Relaxed structures: Pa-3 PdSb2(100) on Fm-3m HfC(100)

1 cell of PdSb2(100) on 4 of HfC(100), with [001] along [011]; the film is strained by +0.9% and +0.9% in the plane and −0.6% along its normal. The learned potential PET-MAD placed the film on the substrate, for up to three pairs of terminations. DFT then relaxed up to 6 Å on each side of the interface, with the rest of the substrate held and the rest of the film rigid, and the same atoms of each slab alone.

The interface (20 C, 20 Hf, 8 Pd and 16 Sb atoms), relaxed in r2SCAN+rVV10:
64
Lattice="6.5507 0 0 0 6.5507 0 0 0 35.84" pbc="T T F"
C 1.636 1.635 6.908
C 4.912 1.635 6.908
C 1.636 4.91 6.908
C 4.912 4.91 6.908
Hf -0.001 0 6.989
Hf 3.275 0 6.989
Hf -0.001 3.275 6.989
Hf 3.275 3.275 6.989
Hf 1.638 1.639 9.247
Hf 4.913 1.639 9.247
C 3.273 3.273 9.193
C 6.549 3.273 9.193
Hf 1.638 4.914 9.247
Hf 4.913 4.914 9.247
C 3.273 6.548 9.193
C 6.549 6.548 9.193
Hf 0 0 11.525
Hf 3.275 0 11.525
C 1.638 1.638 11.525
C 4.913 1.638 11.525
Hf 0 3.275 11.525
Hf 3.275 3.275 11.525
C 1.638 4.913 11.525
C 4.913 4.913 11.525
Hf 1.644 1.633 13.805
Hf 4.908 1.624 13.826
C 0.002 3.275 13.843
C 3.277 3.276 13.843
Hf 1.632 4.927 13.826
Hf 4.92 4.917 13.805
C 3.276 0.001 13.884
C 0 6.55 13.885
Hf 0.014 3.252 16.014
Hf 3.289 3.298 16.015
Hf 6.544 0.004 16.121
C 4.915 1.615 16.113
C 1.639 4.935 16.112
Hf 3.269 6.546 16.121
C 1.616 1.644 16.157
C 4.892 4.906 16.157
Pd 4.557 1.682 18.338
Sb 1.913 2.238 18.325
Sb 5.188 4.311 18.325
Pd 1.282 4.868 18.337
Sb 0.123 0.506 19.676
Sb 3.398 6.044 19.675
Sb 3.802 2.527 21.144
Sb 0.528 4.023 21.144
Pd 1.378 1.604 21.945
Pd 4.654 4.946 21.943
Sb 5.466 0.834 22.746
Sb 2.191 5.715 22.746
Sb 2.237 2.466 24.388
Sb 5.518 4.08 24.382
Pd 4.705 1.668 25.156
Pd 1.429 4.882 25.157
Sb 0.525 0.719 25.983
Sb 3.803 5.827 25.979
Sb 4.469 2.496 27.699
Sb 1.191 4.045 27.697
Pd 2.038 1.592 28.062
Pd 5.312 4.952 28.059
Sb 6.297 0.682 28.998
Sb 3.022 5.861 28.992

The strained slab of Pa-3 PdSb2(100) alone (8 Pd and 16 Sb atoms), relaxed in r2SCAN+rVV10:
24
Lattice="6.5507 0 0 0 6.5507 0 0 0 24" pbc="T T F"
Sb 2.895 2.626 6.638
Sb 6.169 3.923 6.639
Pd 5.163 1.648 7.498
Pd 1.887 4.901 7.499
Sb 1.052 0.8 7.871
Sb 4.326 5.749 7.872
Sb 3.725 2.53 9.628
Sb 0.451 4.02 9.628
Pd 1.361 1.599 10.409
Pd 4.637 4.95 10.408
Sb 5.454 0.822 11.138
Sb 2.179 5.726 11.139
Sb 2.181 2.466 12.82
Sb 5.462 4.08 12.815
Pd 4.649 1.667 13.588
Pd 1.373 4.881 13.589
Sb 0.47 0.718 14.415
Sb 3.747 5.826 14.412
Sb 4.413 2.496 16.131
Sb 1.136 4.045 16.13
Pd 1.982 1.591 16.495
Pd 5.257 4.951 16.492
Sb 6.242 0.682 17.43
Sb 2.966 5.86 17.425
